Relaxed structures: Fm-3m KH(100) on I-42d CuGaSe2(110)

8 cells of KH(100) on 3 of CuGaSe2(110), with [01-1] along [1-10]; the film is strained by +4.1% and −0.5% in the plane and −0.3% along its normal. The learned potential PET-MAD placed the film on the substrate, for up to three pairs of terminations. DFT then relaxed up to 6 Å on each side of the interface, with the rest of the substrate held and the rest of the film rigid, and the same atoms of each slab alone.

The interface (36 Cu, 36 Ga, 56 H, 56 K and 72 Se atoms), relaxed in r2SCAN+rVV10:
256
Lattice="4.6083 6.4309 0 -15.7654 6.4309 0 0 0 56" pbc="T T F"
Se -3.401 2.473 7.021
Se -12.375 8.904 7.021
Se -5.584 8.904 7.021
Se -7.937 5.7 7.362
Se -1.146 5.7 7.362
Se -10.12 12.131 7.362
Ga -12.689 6.819 7.941
Ga -5.898 6.819 7.941
Ga 0.893 6.818 7.941
Cu -8.285 3.41 7.966
Cu -1.493 3.41 7.966
Cu -10.468 9.84 7.966
Cu -4.291 3.028 9.162
Cu -13.265 9.459 9.162
Cu -6.474 9.459 9.162
Se 0.098 2.422 9.375
Se -11.276 5.522 9.371
Se -4.485 5.522 9.371
Se 2.306 5.522 9.371
Ga -9.042 6.434 9.36
Ga -2.25 6.434 9.36
Ga 4.541 6.434 9.36
Se -8.877 8.853 9.375
Se -2.086 8.853 9.375
Se -3.354 2.401 11.306
Ga -7.858 3.226 11.33
Ga -1.067 3.226 11.33
Cu -12.377 6.423 11.316
Cu -5.586 6.423 11.316
Cu 1.205 6.423 11.316
Se -12.328 8.832 11.306
Se -5.537 8.832 11.306
Ga -10.041 9.657 11.33
Se -7.863 5.647 11.35
Se -1.071 5.647 11.35
Se -10.045 12.078 11.35
Cu 0 0 13.309
Se 0.021 2.399 13.325
Ga -4.487 3.215 13.309
Ga 2.304 3.215 13.309
Se -11.239 5.639 13.294
Se -4.448 5.639 13.294
Se 2.343 5.639 13.294
Cu -8.974 6.431 13.309
Cu -2.183 6.431 13.309
Se -8.953 8.83 13.325
Se -2.161 8.83 13.325
Ga -6.67 9.646 13.309
Se -3.356 2.424 15.302
Cu -7.883 3.215 15.287
Cu -1.091 3.215 15.287
Se -7.861 5.615 15.272
Se -1.07 5.615 15.272
Ga -12.37 6.431 15.287
Ga -5.579 6.431 15.287
Ga 1.213 6.431 15.287
Se -12.331 8.855 15.302
Se -5.539 8.855 15.302
Cu -10.066 9.646 15.287
Se -10.044 12.045 15.272
Se 0.039 2.424 17.25
Se -8.935 8.855 17.25
Se -2.144 8.855 17.25
Ga 0 0 17.265
Cu -4.487 3.215 17.265
Cu 2.304 3.215 17.265
Se -11.257 5.615 17.28
Se -4.466 5.615 17.28
Se 2.326 5.615 17.28
Ga -8.974 6.431 17.265
Ga -2.183 6.431 17.265
Cu -6.67 9.646 17.265
Se -3.374 2.399 19.228
Ga -7.883 3.215 19.243
Ga -1.091 3.215 19.243
Cu -12.37 6.431 19.243
Cu -5.579 6.431 19.243
Cu 1.213 6.431 19.243
Se -12.348 8.83 19.228
Se -5.557 8.83 19.228
Ga -10.066 9.646 19.243
Se -7.843 5.639 19.258
Se -1.052 5.639 19.258
Se -10.026 12.07 19.258
Cu 0 0 21.221
Se 0.021 2.399 21.236
Ga -4.487 3.215 21.221
Ga 2.304 3.215 21.221
Se -11.239 5.639 21.205
Se -4.448 5.639 21.205
Se 2.343 5.639 21.205
Cu -8.974 6.431 21.221
Cu -2.183 6.431 21.221
Se -8.953 8.83 21.236
Se -2.161 8.83 21.236
Ga -6.67 9.646 21.221
Se -3.356 2.424 23.214
Cu -7.883 3.215 23.199
Cu -1.091 3.215 23.199
Se -7.861 5.615 23.183
Se -1.07 5.615 23.183
Ga -12.37 6.431 23.199
Ga -5.579 6.431 23.199
Ga 1.213 6.431 23.199
Se -12.331 8.855 23.214
Se -5.539 8.855 23.214
Cu -10.066 9.646 23.199
Se -10.044 12.045 23.183
Ga -0.023 0.02 25.143
Se 0.014 2.434 25.141
Cu 2.256 3.259 25.119
Cu -4.488 3.231 25.17
Se -11.235 5.595 25.194
Se -4.433 5.62 25.211
Se 2.309 5.633 25.23
Ga -8.948 6.431 25.177
Ga -2.146 6.446 25.184
Se -8.954 8.857 25.156
Se -2.137 8.871 25.153
Cu -6.68 9.62 25.219
Se -12.453 8.739 27.036
Se -3.43 2.328 27.118
Ga -1.177 3.187 27.12
Se -5.475 8.712 27.096
Ga -10.22 9.609 27.101
Se -10.056 12.045 27.135
Ga -7.83 3.231 27.176
Se -0.982 5.623 27.164
Se -7.745 5.659 27.154
Cu -12.295 6.305 27.261
Cu -5.351 6.268 27.351
Cu 1.408 6.355 27.41
Cu 3.95 6.551 28.438
Ga -6.966 10.023 28.361
Cu -2.689 6.542 28.514
Cu -9.365 6.647 28.538
Se -0.139 2.367 29.119
Ga -4.491 3.138 29.148
Se -8.991 8.938 29.093
Ga -13.536 9.501 29.077
Se -2.239 8.809 29.185
Se -11.307 5.67 29.358
Se 2.217 5.44 29.507
Se -4.538 5.509 29.454
H -12.867 8.594 30.166
H -3.876 2.379 30.391
K -14.395 5.891 30.886
K -0.785 5.415 31.039
K -6.842 4.982 31.821
K -4.345 8.087 31.913
K -1.893 1.779 31.959
K -9.837 7.266 32.164
H -7.034 7.63 32.231
H -9.318 4.368 32.315
H -10.233 10.091 32.338
K -7.376 10.359 32.344
H 0.166 3.286 32.386
H -12.496 6.77 32.441
K -12.928 9.494 32.49
H -2.171 6.882 32.584
H -2.901 2.251 34.506
H -6.244 4.723 34.647
K -3.317 5.31 34.742
K -1.233 8.255 34.748
K -0.101 2.843 35.015
K -9.183 4.364 35.005
H -15.539 6.449 35.013
H -9.732 7.205 35.008
K -6.887 7.56 34.991
H -4.143 8.031 35.008
K -10.223 10.073 35.028
K 2.107 5.938 35.144
K -12.613 6.755 35.054
H -13.04 9.639 35.118
H -7.413 10.391 35.066
H -0.57 5.561 35.23
K -2.976 2.368 37.8
H -0.142 2.77 37.8
H -9.176 4.378 37.8
K -6.342 4.78 37.8
H -3.507 5.182 37.8
K -0.672 5.583 37.8
H 2.163 5.985 37.8
K -15.376 6.387 37.8
H -12.542 6.789 37.8
K -9.707 7.191 37.8
H -6.872 7.593 37.8
K -4.037 7.995 37.8
H -1.203 8.397 37.8
K -13.072 9.603 37.8
H -10.238 10.005 37.8
K -7.403 10.407 37.8
H -2.976 2.368 40.604
K -0.142 2.77 40.604
K -9.176 4.378 40.604
H -6.342 4.78 40.604
K -3.507 5.182 40.604
H -0.672 5.583 40.604
K 2.163 5.985 40.604
H -15.376 6.387 40.604
K -12.542 6.789 40.604
H -9.707 7.191 40.604
K -6.872 7.593 40.604
H -4.037 7.995 40.604
K -1.203 8.397 40.604
H -13.072 9.603 40.604
K -10.238 10.005 40.604
H -7.403 10.407 40.604
K -2.976 2.368 43.407
H -0.142 2.77 43.407
H -9.176 4.378 43.407
K -6.342 4.78 43.407
H -3.507 5.182 43.407
K -0.672 5.583 43.407
H 2.163 5.985 43.407
K -15.376 6.387 43.407
H -12.542 6.789 43.407
K -9.707 7.191 43.407
H -6.872 7.593 43.407
K -4.037 7.995 43.407
H -1.203 8.397 43.407
K -13.072 9.603 43.407
H -10.238 10.005 43.407
K -7.403 10.407 43.407
H -2.978 2.37 46.21
K -0.133 2.777 46.203
K -9.167 4.385 46.203
H -6.343 4.781 46.21
K -3.498 5.189 46.203
H -0.674 5.585 46.21
K 2.172 5.993 46.203
H -15.378 6.389 46.21
K -12.533 6.797 46.203
H -9.709 7.193 46.21
K -6.863 7.601 46.203
H -4.039 7.997 46.21
K -1.194 8.404 46.203
H -13.074 9.604 46.21
K -10.229 10.012 46.203
H -7.405 10.408 46.21
K -2.978 2.366 49.005
H -0.149 2.763 48.964
H -9.184 4.371 48.964
K -6.344 4.777 49.005
H -3.515 5.175 48.964
K -0.674 5.581 49.005
H 2.155 5.979 48.964
K -15.379 6.385 49.005
H -12.549 6.783 48.964
K -9.709 7.189 49.005
H -6.88 7.587 48.964
K -4.04 7.993 49.005
H -1.21 8.39 48.964
K -13.074 9.601 49.005
H -10.245 9.998 48.964
K -7.405 10.404 49.005

The strained slab of Fm-3m KH(100) alone (56 H and 56 K atoms), relaxed in r2SCAN+rVV10:
112
Lattice="4.6083 6.4309 0 -15.7654 6.4309 0 0 0 30.24" pbc="T T F"
K -2.978 2.363 6.718
K -6.338 4.768 6.718
K -0.679 5.581 6.733
K -15.375 6.387 6.738
K -9.71 7.186 6.724
K -4.043 7.993 6.724
K -13.086 9.606 6.726
K -7.421 10.409 6.714
H -0.155 2.774 6.768
H -9.193 4.369 6.763
H -3.52 5.173 6.766
H 2.152 5.979 6.758
H -12.556 6.786 6.766
H -6.888 7.587 6.764
H -1.217 8.385 6.772
H -10.255 10 6.772
H -2.979 2.369 9.525
K -0.138 2.771 9.548
K -9.176 4.38 9.536
H -6.343 4.779 9.522
K -3.508 5.182 9.533
H -0.676 5.581 9.536
K 2.162 5.986 9.537
H -15.378 6.391 9.532
K -12.54 6.792 9.54
H -9.711 7.19 9.527
K -6.871 7.594 9.531
H -4.04 7.996 9.524
K -1.196 8.398 9.542
H -13.082 9.605 9.522
K -10.238 10.002 9.537
H -7.411 10.408 9.521
K -2.967 2.371 12.321
H -0.132 2.773 12.321
H -9.167 4.38 12.321
K -6.332 4.782 12.321
H -3.497 5.184 12.321
K -0.663 5.586 12.321
H 2.172 5.988 12.321
K -15.367 6.39 12.321
H -12.532 6.792 12.321
K -9.698 7.194 12.321
H -6.863 7.596 12.321
K -4.028 7.998 12.321
H -1.193 8.4 12.321
K -13.063 9.605 12.321
H -10.228 10.007 12.321
K -7.393 10.409 12.321
H -2.967 2.371 15.125
K -0.132 2.773 15.125
K -9.167 4.38 15.125
H -6.332 4.782 15.125
K -3.497 5.184 15.125
H -0.663 5.586 15.125
K 2.172 5.988 15.125
H -15.367 6.39 15.125
K -12.532 6.792 15.125
H -9.698 7.194 15.125
K -6.863 7.596 15.125
H -4.028 7.998 15.125
K -1.193 8.4 15.125
H -13.063 9.605 15.125
K -10.228 10.007 15.125
H -7.393 10.409 15.125
K -2.967 2.371 17.928
H -0.132 2.773 17.928
H -9.167 4.38 17.928
K -6.332 4.782 17.928
H -3.497 5.184 17.928
K -0.663 5.586 17.928
H 2.172 5.988 17.928
K -15.367 6.39 17.928
H -12.532 6.792 17.928
K -9.698 7.194 17.928
H -6.863 7.596 17.928
K -4.028 7.998 17.928
H -1.193 8.4 17.928
K -13.063 9.605 17.928
H -10.228 10.007 17.928
K -7.393 10.409 17.928
H -2.969 2.372 20.731
K -0.123 2.78 20.724
K -9.158 4.388 20.724
H -6.334 4.784 20.731
K -3.489 5.192 20.724
H -0.665 5.588 20.731
K 2.181 5.996 20.724
H -15.369 6.392 20.731
K -12.523 6.799 20.724
H -9.699 7.196 20.731
K -6.854 7.603 20.724
H -4.03 7.999 20.731
K -1.184 8.407 20.724
H -13.065 9.607 20.731
K -10.219 10.015 20.724
H -7.395 10.411 20.731
K -2.969 2.369 23.526
H -0.14 2.766 23.485
H -9.175 4.374 23.485
K -6.334 4.78 23.526
H -3.505 5.178 23.485
K -0.665 5.584 23.526
H 2.164 5.981 23.485
K -15.369 6.388 23.526
H -12.54 6.785 23.485
K -9.7 7.192 23.526
H -6.87 7.589 23.485
K -4.03 7.995 23.526
H -1.201 8.393 23.485
K -13.065 9.603 23.526
H -10.236 10.001 23.485
K -7.396 10.407 23.526
